Relaxed structures: amorphous Al49Si20Lu19Hf12 oxide

A learned potential made each cell by melting and quenching, and DFT then relaxed it at 0 K.

A cell of the glass, with its volume free (Al19Hf4Lu7O63Si8), relaxed in r2SCAN+rVV10:
101
Lattice="10.5881 0 0 0 10.5881 0 0 0 10.5881" pbc="T T T"
Lu 7.274 2.94 0.085
O 8.483 7.162 0.131
Al 0.933 0.41 0.257
O 3.524 4.629 0.341
O 8.718 4.603 0.462
Al 3.664 8.988 0.686
Hf 5.208 5.609 0.78
Al 8.451 8.785 0.881
O 5.941 1.055 0.954
O 3.821 7.188 0.996
O 10.283 9.277 1.011
O 3.438 2.183 1.208
O 0.785 4.237 1.193
Hf 2.149 5.856 1.189
Si 4.504 1.117 1.745
O 6.119 4.007 1.737
Al 8.419 5.92 1.661
O 0.662 1.169 1.826
O 3.945 10.201 1.933
O 6.772 6.677 2.037
O 1.552 7.537 2.241
Si 0.138 8.263 2.218
O 9.507 7.165 2.393
O 8.035 9.59 2.386
Lu 1.819 2.964 2.58
Lu 9.591 0.44 2.951
O 2.583 5.031 2.963
O 5.015 1.638 3.209
O 7.784 1.838 3.159
O 8.397 4.778 3.223
Lu 6.431 10.537 3.373
Hf 6.645 3.45 3.548
Si 6.423 7.081 3.61
O 5.522 8.465 3.613
O 10.487 9.067 3.619
O 5.434 5.907 4.068
O 0.317 3.452 4.156
Al 9.749 4.736 4.373
O 2.377 1.864 4.507
Lu 2.103 6.423 4.478
O 7.732 7.443 4.533
Al 9.512 7.75 4.461
O 10.531 6.291 4.596
O 4.945 3.37 4.719
O 3.049 8.234 4.793
Al 4.121 1.715 4.948
O 4.693 10.44 4.92
O 10.02 1.079 5.041
Si 4.5 8.833 4.957
O 7.664 10.463 5.157
Al 0.853 2.197 5.315
O 6.911 4.555 5.49
Al 5.104 4.935 5.536
O 3.372 5.323 5.818
Si 8.635 0.927 5.911
O 9.602 8.538 6.017
O 7.857 2.305 6.205
O 9.348 4.435 6.162
O 5.375 8.133 6.154
Si 7.863 3.879 6.564
Lu 7.467 8.701 6.607
O 4.341 1.746 6.659
O 0.623 2.723 6.954
O 1.391 5.434 7.21
O 9.024 0.268 7.327
O 5.109 5.346 7.373
Al 10.329 9.389 7.361
Al 10.569 4.392 7.514
Si 3.128 5.296 7.451
Al 4.742 0.441 7.64
O 0.945 0.167 7.68
O 3.592 9.677 7.764
O 7.233 6.798 7.94
O 6.209 9.991 7.976
O 7.499 4.255 8.085
O 1.019 8.343 8.085
O 3.11 3.904 8.255
Lu 4.901 8.026 8.34
O 9.905 5.993 8.387
O 3.07 6.68 8.374
Al 0.52 1.794 8.526
Si 6.279 5.341 8.544
Al 1.115 6.673 8.508
O 9.012 8.816 8.508
Al 2.076 9.697 8.538
Al 8.683 7.123 8.965
Al 8.583 0.054 9.119
O 10.399 3.477 9.064
O 4.723 1.229 9.274
O 7.428 1.385 9.331
O 10.128 0.724 9.746
O 1.861 1.71 9.73
O 5.751 4.138 9.747
O 5.765 6.472 9.702
Hf 3.587 2.794 9.765
Al 6.098 0.089 9.915
O 0.911 6.121 10.189
O 4.978 9.232 10.17
Al 10.376 4.64 10.383
O 2.163 9.681 10.368
O 7.624 9.789 10.36

A cell of the glass, with its volume free (Al18Hf5Lu8O63Si7), relaxed in r2SCAN+rVV10:
101
Lattice="10.6805 0 0 0 10.6805 0 0 0 10.6805" pbc="T T T"
O 7.559 10.359 0.352
O 10.494 3.288 0.46
Al 6.985 5.608 0.543
O 4.597 9.266 0.58
Si 8.9 0.512 0.663
O 6.175 2.508 0.727
Hf 3.642 4.617 0.735
O 1.698 5.132 0.757
O 6.791 7.223 1.171
O 0.359 7.858 1.159
Si 3.108 9.619 1.165
Lu 5.642 0.454 1.35
O 5.541 4.988 1.405
Al 7.79 8.639 1.351
O 3.207 2.756 1.485
O 7.993 4.536 1.451
O 9.883 10.258 1.587
O 8.867 1.735 1.749
O 1.139 1.292 1.79
Lu 4.805 7.309 1.834
O 3.487 0.254 2.088
O 2.769 8.373 2.138
Hf 9.568 3.721 2.25
Lu 1.511 6.49 2.43
Si 2.633 1.636 2.49
Hf 6.45 3.376 2.524
O 8.917 8.115 2.649
Al 10.53 8.934 2.637
O 6.743 9.593 2.576
O 3.441 5.661 2.674
Al 10.287 0.889 2.919
O 10.269 5.434 2.953
O 6.148 1.413 3.274
O 0.011 2.569 3.632
Al 9.472 6.829 3.699
Al 7.215 0.079 3.817
O 8.037 3.563 3.805
O 4.981 3.781 3.767
O 0.374 7.68 3.891
O 0.352 10.21 3.861
O 2.854 1.849 4.045
O 8.875 0.596 4.1
O 5.46 6.881 4.075
Hf 4.217 5.48 4.584
O 8.403 6.775 5.027
Si 0.349 2.878 5.213
O 2.543 6.411 5.313
Lu 4.555 2.303 5.371
O 6.963 9.948 5.381
Al 9.907 0.066 5.491
O 1.539 3.914 5.48
Al 8.059 3.307 5.572
Lu 6.529 7.809 5.684
Lu 1.349 8.308 5.831
O 0.539 1.363 5.868
O 6.865 2 5.893
O 9.729 3.393 5.958
O 4.84 4.322 6.217
O 2.6 10.263 6.183
O 4.558 8.441 6.336
Al 1.561 5.4 6.412
O 5.089 0.43 6.465
O 0.041 6.248 6.535
O 10.358 9.374 6.511
Si 6.97 0.469 6.622
O 7.756 4.767 6.597
Al 8.973 6.155 6.582
O 8.678 0.513 6.787
Si 4.066 9.881 6.804
Al 1.873 1.014 6.949
O 3.048 2.279 7.143
Al 6.184 4.583 7.437
O 5.809 6.358 7.45
O 8.23 7.536 7.563
O 2.598 5.224 7.845
O 2.114 8.094 7.883
O 6.836 10.356 8.092
O 6.264 3.11 8.331
Al 2.908 3.567 8.324
Lu 9.067 9.594 8.266
O 3.836 9.786 8.443
O 1.334 0.512 8.55
Lu 3.929 7.086 8.459
Al 6.971 7.039 8.72
Al 1.813 9.475 8.973
O 5.845 8.229 9.221
Al 5.463 9.928 9.25
O 1.377 3.257 9.258
O 0.171 8.794 9.356
O 7.149 5.545 9.531
Al 5.534 2.505 9.737
O 4.046 3.561 9.679
O 5.14 0.817 9.92
O 10.429 6.109 9.865
O 9.734 0.83 9.983
Al 0.566 4.612 10.227
Hf 0.888 1.562 10.356
Si 10.289 7.648 10.388
O 8.728 8.14 10.452
O 3.925 6.466 10.556
O 2.089 10.11 10.677

A cell of the glass, with its volume free (Al19Hf4Lu7O63Si8), relaxed in r2SCAN+rVV10:
101
Lattice="10.6916 0 0 0 10.6916 0 0 0 10.6916" pbc="T T T"
O 4.183 0.396 0.015
Lu 6.946 4.42 0.035
Si 4.353 2.016 0.18
O 4.049 7.885 0.169
Al 0.841 9.929 0.309
O 7.162 0.111 0.445
Al 10.519 1.752 0.528
O 1.919 4.09 0.609
Al 7.476 1.796 0.719
Lu 5.75 9.169 0.698
O 1.298 0.849 0.94
O 8.085 8.496 0.894
Si 2.7 7.536 0.963
Al 8.787 10.199 0.964
O 0.047 5.743 1.095
O 2.088 9.04 1.253
O 7.64 5.942 1.501
O 9.078 1.203 1.65
O 10.395 3.222 1.599
O 5.339 4.853 1.557
Si 0.835 4.406 1.746
O 3.97 2.345 1.755
O 10.339 9.432 1.804
O 7.379 3.073 1.934
Lu 3.036 0.291 2.131
O 2.584 6.538 2.164
Lu 9.35 7.128 2.203
O 5.697 7.533 2.247
Si 6.235 6.035 2.285
O 4.724 9.843 2.479
Al 8.957 2.949 2.743
Al 4.649 3.653 2.731
O 1.079 4.59 3.343
Si 0.411 9.407 3.315
O 9.063 4.687 3.472
O 0.437 7.764 3.569
Al 5.052 8.527 3.605
O 1.699 10.33 3.68
O 3.951 4.885 3.794
O 6.417 5.67 3.849
Al 2.909 6.298 3.871
O 5.375 2.971 4.227
O 8.566 7.283 4.165
O 9.834 2.502 4.272
O 3.763 7.726 4.373
O 9.957 9.792 4.387
Al 10.475 4.182 4.585
O 6.332 9.076 4.618
Al 8.066 5.61 4.666
O 7.424 0.84 4.944
Al 5.411 4.639 4.976
O 4.733 0.431 5.24
Si 6.27 10.503 5.331
Hf 10.076 7.823 5.437
O 2.232 5.897 5.536
Lu 9.43 0.865 5.571
Al 4.577 2.18 5.634
O 2.796 2.264 5.588
O 9.598 5.65 5.72
O 7.016 4.651 5.853
O 1.474 8.551 5.884
Lu 2.444 10.656 5.915
O 0.641 3.939 6.176
Al 2.449 3.975 6.19
O 4.315 4.277 6.32
Si 1.968 7.162 6.567
O 9.229 9.176 6.691
O 0.581 0.301 6.822
O 7.328 7.147 6.987
O 6.535 10.148 6.951
O 0.455 6.798 7.183
Al 10.51 5.1 7.288
O 5.063 2.144 7.371
Al 7.576 8.802 7.365
Hf 7.296 5.34 7.719
O 3.122 7.328 7.663
O 9.108 1.188 7.85
O 3.53 10.307 7.781
O 9.048 4.19 7.889
O 2.567 4.036 7.994
Al 4.363 3.635 8.105
Hf 10.215 10.184 8.293
Lu 5.399 0.391 8.56
Al 9.393 2.662 8.761
O 5.771 4.545 8.751
O 8.303 9.08 8.936
Hf 3.344 8.737 8.998
O 0.474 5.08 9.138
O 5.37 9.052 9.208
O 1.315 9.527 9.312
O 0.316 2.486 9.579
Al 1.78 3.608 9.567
O 7.75 6.154 9.566
O 3.541 2.818 9.729
Al 8.392 7.711 9.996
O 10.106 7.478 10.132
O 8.387 2.759 10.18
Si 0.449 6.267 10.237
O 9.961 0.007 10.338
O 1.911 6.947 10.326
O 5.903 2.349 10.558

A cell of the glass, with its volume free (Al19Hf5Lu7O63Si7), relaxed in r2SCAN+rVV10:
101
Lattice="10.5696 0 0 0 10.5696 0 0 0 10.5696" pbc="T T T"
Al 4.157 8.936 0.042
O 5.151 10.403 0.023
O 9.947 8.083 0.109
O 10.349 3.064 0.254
O 7.437 3.38 0.328
Al 7.338 5.444 0.426
Lu 5.55 1.953 0.548
O 7.661 7.212 0.484
O 1.498 0.287 1.133
Si 4.555 4.862 1.128
Al 8.983 3.388 1.27
O 3.338 5.87 1.296
O 9.689 10.387 1.343
Al 2.65 1.532 1.444
O 8.828 5.139 1.367
O 5.963 5.675 1.597
O 4.618 8.273 1.593
Hf 10.527 6.372 1.731
Lu 8.131 9.112 1.752
O 4.619 3.469 1.943
Al 0.134 1.006 2.169
O 1.504 7.546 2.297
O 6.759 0.47 2.426
O 1.408 2.337 2.424
Al 3.284 7.29 2.43
O 4.026 0.969 2.457
O 9.184 2.172 2.523
O 0.353 4.915 2.9
Hf 4.957 9.799 2.987
Al 6.051 6.672 3.117
O 9.354 7.614 3.092
Al 7.796 1.527 3.416
O 6.576 8.413 3.385
Al 1.154 3.575 3.646
O 3.344 8.872 3.574
O 4.4 6.44 3.686
O 0.425 0.273 3.796
Lu 4.59 2.649 3.828
O 2.825 3.95 3.988
O 7.324 5.729 3.975
Lu 1.332 8.922 3.996
O 6.887 2.845 4.113
Al 8.714 6.746 4.514
O 8.495 0.587 4.722
Al 3.45 5.391 4.828
O 2.07 6.585 4.895
Al 6.873 4.365 5.033
O 5.147 10.389 5.031
Al 10.192 1.139 5.072
O 0.131 2.873 5.054
O 5.132 4.33 5.191
O 10.068 5.992 5.39
Lu 7.194 9.507 5.57
O 4.018 1.908 5.752
O 7.833 7.503 5.849
Si 0.872 6.758 5.959
O 0.608 8.372 5.967
O 2.527 10.265 5.976
Si 4.002 0.328 6.172
O 3.144 4.723 6.431
O 7.809 4.798 6.534
O 10.42 0.387 6.678
Al 4.311 3.396 6.667
Lu 10.001 4.192 6.778
O 5.786 8.964 7.112
Al 1.288 9.758 7.23
Al 7.398 6.447 7.318
O 8.79 2.336 7.442
O 1.015 5.912 7.356
O 5.536 6.458 7.416
O 7.87 10.451 7.431
O 3.169 7.995 7.483
O 5.673 3.727 7.738
Si 4.728 7.87 7.733
O 4.405 0.427 7.796
Si 9.213 0.769 7.775
O 3.244 2.908 8.027
Al 2.379 4.489 7.963
O 8.445 7.332 8.395
O 0.897 3.684 8.476
O 0.56 8.726 8.481
O 1.799 0.293 8.651
Hf 7.422 3.36 8.71
Al 3.126 1.385 8.826
Al 5.098 5.146 8.759
Hf 6.263 10.173 8.836
O 9.192 4.493 8.912
O 3.373 5.614 8.891
O 9.745 0.554 9.248
O 6.606 1.569 9.218
O 6.862 5.384 9.228
Lu 1.835 7.145 9.159
O 5.087 8.221 9.305
Si 0.011 4.215 9.737
Si 8.508 7.941 9.848
O 7.743 9.395 10.005
Hf 0.521 9.925 10.179
O 4.937 4.207 10.273
O 0.618 5.598 10.389
O 2.456 8.733 10.419
O 3.434 1.851 10.494

A cell of the glass, with its volume free (Al19Hf5Lu7O65Si8), relaxed in r2SCAN+rVV10:
104
Lattice="10.8976 0 0 0 10.8976 0 0 0 10.8976" pbc="T T T"
O 9.711 1.393 0.043
Hf 1.436 4.55 0.009
O 4.467 2.673 0.094
O 1.412 6.715 0.14
Al 9.39 6.704 0.148
O 7.602 6.589 0.26
O 5.975 8.981 0.302
O 8.331 10.046 0.443
Si 4.215 4.198 0.52
O 1.76 9.096 0.638
Si 9.74 10.762 0.614
Hf 9.431 3.294 0.735
Si 2.531 10.546 0.688
O 5.339 5.143 1.104
O 0.432 3.301 1.321
O 1.649 0.783 1.422
O 3.923 10.265 1.438
O 2.906 4.164 1.537
O 9.964 7.625 1.524
Al 6.919 5.566 1.563
O 7.834 4.072 1.682
Si 5.381 9.633 1.77
Lu 1.183 7.558 2.17
O 6.406 10.777 2.178
O 10.047 10.784 2.195
Hf 0.468 1.513 2.808
O 9.419 2.44 2.791
O 5.297 8.372 2.77
O 9.67 5.394 2.894
O 7.333 6.465 2.999
Al 9.046 7.108 2.976
O 1.492 5.66 3.19
Al 2.513 4.194 3.256
Al 8.628 3.983 3.453
Lu 8.026 10.804 3.54
O 2.549 8.285 3.592
O 8.314 8.622 3.67
O 1.735 2.748 3.863
O 1.316 0.131 4.116
O 3.843 4.665 4.244
Al 0.058 5.617 4.326
O 10.386 7.345 4.289
Hf 6.433 7.881 4.341
O 7.132 3.803 4.497
Al 2.309 9.666 4.589
O 6.285 9.948 4.849
O 9.932 4.25 4.879
Al 5.452 4.403 4.987
O 5.581 6.197 5.061
Lu 3.065 6.693 5.078
O 9.693 10.229 5.077
O 7.993 1.192 5.29
Al 9.444 8.537 5.273
O 3.629 10.673 5.288
O 10.685 1.867 5.624
O 5.206 2.487 5.558
Lu 2.075 1.488 5.662
O 1.224 5.567 5.695
Al 7.018 2.516 5.858
O 4.732 8.297 5.862
Si 5.004 9.933 5.855
O 1.862 8.701 6.029
Al 9.462 0.641 6.136
Si 10.096 3.312 6.15
O 7.972 7.823 6.083
O 8.594 3.22 6.746
O 2.714 3.285 6.79
O 5.454 4.47 6.908
O 10.322 8.658 7.005
Al 4.44 3.069 7.072
Al 1.779 4.774 7.176
O 3.19 6.073 7.266
Lu 5.436 6.539 7.286
Si 0.964 9.204 7.269
O 5.334 10.417 7.333
O 0.163 3.644 7.397
O 1.092 10.857 7.37
O 6.772 2.005 7.691
O 9.583 5.822 7.689
O 9.424 0.911 7.913
Hf 8.749 7.51 7.966
Al 8.387 2.3 8.264
Al 5.683 0.82 8.365
O 4.256 1.885 8.4
O 7.135 6.454 8.561
O 1.472 8.54 8.701
Al 10.282 4.696 8.757
O 1.165 5.211 8.874
Lu 0.388 1.054 9.183
Lu 2.846 6.831 9.249
O 7.43 8.828 9.224
O 4.842 7.331 9.318
O 9.212 3.315 9.422
O 9.948 7.689 9.731
O 6.469 0.399 9.843
O 1.693 2.721 9.836
Al 3.306 1.948 9.901
Al 6.47 7.407 9.944
O 2.732 0.273 10.082
O 3.407 4.92 10.186
Al 0.57 8.487 10.253
Si 7.066 9.925 10.368
O 10.752 10.161 10.363
O 10.154 5.101 10.7

A cell of the glass, with its volume free (Al18Hf4Lu8O63Si8), relaxed in r2SCAN+rVV10:
101
Lattice="10.6583 0 0 0 10.6583 0 0 0 10.6583" pbc="T T T"
Si 10.418 0.134 0.035
Si 0.017 5.359 0.226
O 9.64 4.158 0.262
O 4.435 4.807 0.332
Al 7.924 4.03 0.575
O 7.368 5.722 0.554
O 10.051 6.806 0.72
O 5.136 1.937 0.845
O 1.412 5.123 0.943
Al 3.953 0.656 1.04
Al 4.603 6.434 1.046
Al 8.304 7.175 1.001
Lu 1.311 7.92 1.103
O 7.598 8.849 1.268
O 4.655 9.741 1.35
Lu 1.603 2.909 1.463
O 9.95 0.206 1.58
O 3.127 6.948 1.829
O 7.344 3.415 2.08
Al 6.244 9.69 2.057
Lu 5.056 3.662 2.218
O 2.889 1.209 2.29
O 5.546 6.016 2.503
O 0.022 3.231 2.72
O 3.025 4.057 2.739
O 6.993 0.481 2.857
Al 2.412 5.693 2.923
O 8.487 6.836 2.941
O 1.096 9.116 2.862
O 0.715 6.434 3.059
Al 10.529 10.365 3.155
Al 7.325 2.166 3.265
O 6.411 8.812 3.614
Si 9.903 6.419 3.732
Al 2.64 0.497 3.885
Hf 6.525 6.82 3.982
O 0.911 0.814 4.117
O 5.855 2.707 4.087
Si 10.037 3.43 4.113
O 9.224 9.853 4.136
Al 7.573 10.075 4.204
O 9.515 4.971 4.329
O 8.67 2.498 4.376
O 3.452 9.676 4.377
O 2.931 6.265 4.538
Lu 1.843 8.19 4.711
O 10.166 7.499 4.95
O 5.933 5.365 5.168
O 3.111 1.365 5.446
O 0.076 3.039 5.545
Al 5.991 3.669 5.536
O 6.959 10.608 5.731
O 5.236 7.752 5.758
O 7.733 7.411 5.925
O 1.244 9.752 6.07
Lu 4.703 10.03 6.126
O 4.344 3.64 6.237
Hf 0.936 1.063 6.267
Al 9.042 2.671 6.271
Lu 3.914 5.897 6.366
Si 9.353 7.539 6.377
O 9.532 0.98 6.533
O 7.369 3.353 6.555
Si 3.71 2.228 6.746
Si 6.39 7.644 6.917
O 9.779 6.19 7.053
O 1.999 7.028 7.083
O 9.522 8.864 7.268
O 4.777 1.206 7.426
Hf 8.147 10.491 7.382
O 2.333 2.399 7.583
O 6.568 9.046 7.689
O 3.593 9.277 7.753
O 9.465 3.342 7.901
O 5.918 6.496 7.926
Lu 1.413 9.068 8.119
O 1.06 0.476 8.215
O 7.337 1.449 8.19
Al 9.588 5.05 8.277
Al 7.693 3.292 8.384
O 3.242 5.186 8.566
Al 1.95 6.324 8.691
O 7.893 5.08 8.799
O 4.962 3.327 8.862
Al 2.035 1.559 9.258
O 0.377 5.568 9.25
Hf 5.737 1.561 9.5
Al 6.833 6.393 9.542
Si 3.81 4.109 9.647
Lu 4.371 9.02 9.681
O 9.049 10.503 9.736
O 2.384 7.655 9.762
O 8.03 7.718 9.783
O 3.47 0.526 9.971
O 6.254 10.271 9.957
O 7.227 2.918 10.078
O 2.65 3.071 10.129
Al 7.755 9.394 10.236
O 5.394 7.266 10.401
O 0.7 9.491 10.391
O 0.703 1.488 10.519
